Relaxed surfaces of RhIrTeO6 (P42nm)

Miller indices refer to the conventional cell with roughly a = 4.6 Å, c = 9.3 Å. A slab's termination, or an adsorbate's site, needn't be the most stable one. Unless it was free, the lattice is the bulk crystal's, which may come from another functional.

A (110) slab (8 Ir, 48 O, 8 Rh and 8 Te atoms), relaxed in r2SCAN:
72
Lattice="6.515 0 0 0 9.4621 0 0 0 26.6307" pbc="T T F"
O 0 0.018 7.192
O 0 3.103 7.186
O 0 6.327 7.338
Te 0 1.577 8.329
Te 3.258 6.299 8.324
O 2.008 1.565 8.384
O 4.507 1.565 8.384
Ir 3.258 3.147 8.507
Rh 0 4.704 8.455
O 1.991 4.685 8.48
O 4.524 4.685 8.48
Ir 0 7.894 8.46
O 1.959 7.919 8.529
O 4.556 7.919 8.529
Rh 3.258 9.446 8.491
O 0 0.042 9.675
O 0 3.078 9.696
O 0 6.289 9.736
O 3.258 6.281 10.317
O 3.258 3.13 10.415
O 3.258 9.437 10.438
O 1.243 4.737 11.645
Rh 3.258 4.722 11.642
O 5.272 4.737 11.645
Ir 3.258 7.834 11.644
Ir 0 3.148 11.682
Te 0 6.291 11.68
O 1.255 7.828 11.65
O 5.26 7.828 11.65
Rh 0 9.422 11.676
Te 3.258 1.538 11.78
O 1.213 1.551 11.762
O 5.302 1.551 11.762
O 3.258 6.276 12.942
O 3.258 3.211 12.976
O 3.258 9.358 12.966
O 0 3.211 13.654
O 0 6.276 13.689
O 0 9.358 13.665
Te 0 1.538 14.851
O 2.044 1.551 14.868
O 4.471 1.551 14.868
Ir 3.258 3.148 14.949
Rh 0 4.722 14.989
O 2.014 4.737 14.985
O 4.501 4.737 14.985
Te 3.258 6.291 14.951
Ir 0 7.834 14.987
O 2.002 7.828 14.981
O 4.513 7.828 14.981
Rh 3.258 9.422 14.954
O 0 3.13 16.216
O 0 9.437 16.193
O 0 6.281 16.314
O 3.258 3.078 16.935
O 3.258 6.289 16.895
O 3.258 0.042 16.956
Ir 0 3.147 18.123
O 1.299 7.919 18.101
O 5.217 7.919 18.101
Rh 0 9.446 18.14
O 1.25 1.565 18.246
O 5.265 1.565 18.246
O 1.267 4.685 18.151
Rh 3.258 4.704 18.175
O 5.249 4.685 18.151
Ir 3.258 7.894 18.17
Te 3.258 1.577 18.302
Te 0 6.299 18.307
O 3.258 6.327 19.292
O 3.258 0.018 19.439
O 3.258 3.103 19.445

A (211) slab (12 Ir, 72 O, 12 Rh and 12 Te atoms), relaxed in r2SCAN with the first 46 atoms held:
108
Lattice="10.3012 0 0 -4.1205 9.6838 0 0 0 27.4012" pbc="T T F"
O 2.926 3.237 11.298
Te 1.03 0.006 11.355
Te 4.12 4.848 11.355
O 5.305 6.465 11.407
O 0.633 4.89 11.511
O 7.606 1.726 11.876
O 2.929 0.148 11.972
Rh 4.12 1.781 12.023
Rh 7.211 6.623 12.023
O 5.315 3.407 12.076
O 0.635 1.791 12.179
O 3.489 8.348 12.533
O -1.185 6.736 12.648
O 5.311 0.317 12.748
Ir 7.211 3.522 12.698
Ir 0 8.364 12.698
O -3.489 8.418 12.854
O 3.487 5.26 13.209
O -1.194 3.675 13.311
Te 7.211 0.445 13.368
Te 0 5.287 13.368
O 1.185 6.904 13.42
O 6.814 5.328 13.524
O 3.485 2.164 13.89
O 9.11 0.587 13.985
Rh 0 2.219 14.036
Rh 3.09 7.061 14.036
O 1.194 3.845 14.089
O 6.816 2.23 14.192
O -0.632 8.786 14.546
Ir 3.09 3.961 14.711
O 4.996 7.174 14.661
Ir 6.181 8.803 14.711
O 1.191 0.756 14.761
O 2.692 8.856 14.868
O -0.633 5.698 15.222
O 4.986 4.114 15.324
Te 3.09 0.883 15.381
Te 6.181 5.725 15.381
O -2.936 7.342 15.433
O 2.693 5.767 15.537
O -0.635 2.602 15.903
O 4.99 1.025 15.998
Rh 6.181 2.658 16.049
Rh -1.03 7.5 16.049
O 7.375 4.283 16.103
O 5.81 3.958 7.499
O 7.258 6.447 7.576
O -2.87 9.14 7.75
O 5.637 0.822 7.923
O 3.453 2.419 7.995
Rh 2.286 0.993 8.066
Rh 5.706 5.674 8.379
O 1.378 7.53 8.497
Ir -2.026 7.629 8.56
Ir 5.156 2.604 8.708
O 4.956 7.296 9.009
O -0.838 9.216 9.035
O 1.312 4.423 9.256
Te 8.15 4.415 9.335
Te 1.121 9.217 9.313
O 6.996 2.75 9.493
O 4.596 4.421 9.519
O -0.961 6.152 9.461
O 1.309 1.362 9.798
Rh 0.967 6.193 9.993
O 2.982 9.351 9.965
Rh 8.241 1.326 10.083
O -0.899 2.981 10.089
O 4.78 1.329 10.194
O -2.73 7.918 10.431
Ir 1.002 3.137 10.644
Ir 4.159 7.854 10.621
O 2.923 6.284 10.662
O 5.319 9.513 10.714
O 0.687 8.004 10.875
O 7.652 4.827 11.19
O 2.688 2.675 16.191
O 5.606 9.25 16.549
O 0.894 7.648 16.575
O 7.408 1.195 16.697
Ir -1.009 4.337 16.735
Ir 2.061 9.298 16.727
O -1.314 9.27 16.972
O 5.498 6.147 17.134
O 3.315 7.856 17.237
O 0.825 4.482 17.382
Te 2.087 6.209 17.414
Te 9.269 1.308 17.472
O -1.375 6.182 17.582
O 5.573 3.011 17.944
O 3.316 4.592 17.908
O 0.893 1.391 17.962
Rh 2.059 3.04 17.997
Rh 5.111 7.931 18.015
O 8.921 3.038 18.231
O 5.614 0.114 18.487
Ir 5.078 4.874 18.667
Ir -2.08 9.518 18.704
O 3.2 1.553 18.843
O -3.286 7.933 18.762
O 8.863 0.074 18.853
O 6.89 5.089 19.262
O 4.585 6.597 19.336
Te 5.061 1.776 19.448
Te -2.036 6.453 19.421
O -1.084 8.237 19.684
O 4.611 3.637 20.085

A (101) slab (6 Ir, 36 O, 6 Rh and 6 Te atoms), relaxed in r2SCAN with the first 18 atoms held:
54
Lattice="4.6068 0 0 0 10.524 0 0 0 25.6037" pbc="T T F"
O 1.416 3.016 11.312
O 0.888 8.278 11.312
Rh 2.303 1.203 11.417
Rh 0 6.465 11.417
O 3.717 4.658 11.527
O 3.194 9.92 11.527
O 0.883 0.602 12.704
O 1.42 5.864 12.704
Ir 2.303 4.056 12.806
Ir 0 9.318 12.806
O 3.191 2.239 12.908
O 3.719 7.501 12.908
O 0.89 3.421 14.068
O 1.413 8.683 14.068
Te 0 1.626 14.184
Te 2.303 6.888 14.184
O 3.187 5.091 14.292
O 3.724 10.353 14.292
O 1.64 4.964 7.173
O 0.663 10.226 7.173
O 3.32 1.599 7.323
O 3.59 6.861 7.323
Rh 2.399 3.209 7.368
Rh 4.511 8.471 7.368
Ir 4.532 0.84 8.554
O 0.919 2.578 8.573
Ir 2.379 6.102 8.554
O 1.384 7.84 8.573
O 3.337 4.348 8.715
O 3.573 9.61 8.715
O 1.315 0.163 9.937
O 0.988 5.425 9.937
O 3.684 1.884 10.109
Te 0.039 3.66 10.062
O 3.226 7.146 10.109
Te 2.265 8.922 10.062
O 1.418 1.009 15.403
O 0.885 6.271 15.403
O 3.7 2.668 15.636
Rh 0.012 4.446 15.559
O 3.21 7.93 15.636
Rh 2.291 9.708 15.559
Ir 2.276 2.039 16.94
O 1.398 3.853 16.885
Ir 0.028 7.301 16.94
O 0.906 9.115 16.885
O 3.244 0.263 16.973
O 3.666 5.525 16.973
O 0.997 1.262 18.139
O 1.306 6.524 18.139
O 3.153 3.038 18.336
Te 2.392 4.886 18.342
O 3.757 8.3 18.336
Te 4.518 10.148 18.342

A (111) slab (8 Ir, 48 O, 8 Rh and 8 Te atoms), relaxed in r2SCAN with the first 27 atoms held:
72
Lattice="6.515 0 0 3.2575 10.0072 0 0 0 26.9801" pbc="T T F"
O 3.258 7.227 11.288
Te 6.515 3.831 11.44
O 3.258 0.425 11.599
O 5.256 5.308 11.948
O 7.774 5.308 11.948
Ir 3.258 5.326 11.954
O 6.515 0.184 12.298
Rh 6.515 6.799 12.461
O 3.258 3.415 12.624
Te 3.258 8.304 12.98
O 5.26 8.297 12.977
O 7.77 8.297 12.977
O 6.515 3.172 13.33
Ir 6.515 9.799 13.494
O 3.258 6.414 13.65
O 2.009 1.287 14.009
O 4.507 1.287 14.009
Rh 6.515 1.265 14.002
O 6.515 6.167 14.368
Te 3.258 2.771 14.52
O 3.258 9.372 14.679
O 1.998 4.248 15.028
O 4.517 4.248 15.028
Ir 6.515 4.266 15.034
O 6.515 9.131 15.378
Rh 3.258 5.739 15.542
O 6.515 2.355 15.704
O 5.408 2.575 6.356
O 2.724 1.594 6.715
O 6.47 5.333 7.303
Ir 4.216 1.794 7.518
Rh 5.934 3.604 7.961
O 6.456 8.337 8.241
Te 3.64 4.69 8.347
O 5.926 1.653 8.61
O 8.478 6.488 8.785
O 4.522 6.356 8.901
Ir 6.574 6.447 8.889
O 3.258 1.175 9.225
Rh 3.167 7.818 9.408
O 6.668 4.516 9.61
O 4.434 9.406 9.846
Te 6.429 9.342 9.88
O 8.43 9.326 9.948
O 3.268 4.201 10.202
Ir 6.387 0.885 10.375
O 6.469 7.492 10.602
O 1.185 2.359 10.82
Rh 3.226 2.295 10.927
O 5.21 2.319 11.076
O 4.519 7.244 16.007
O 8.515 7.261 15.962
Te 6.52 7.306 16.101
O 3.236 2.118 16.328
Ir 3.259 8.689 16.602
O 6.56 5.394 16.692
O 5.258 0.203 16.924
O 1.261 0.195 16.972
Rh 3.266 0.21 17.063
O 3.233 5.136 17.456
Te 6.511 1.701 17.614
O 6.53 8.309 17.716
O 1.323 3.267 17.945
O 5.196 3.306 17.884
Ir 3.268 3.21 18.048
O 3.173 8.041 18.342
Rh 6.516 4.803 18.514
O 3.296 1.37 18.619
O 5.234 6.062 19.109
O 7.815 5.932 19.272
Te 3.276 6.118 19.306
O 3.316 4.123 19.711
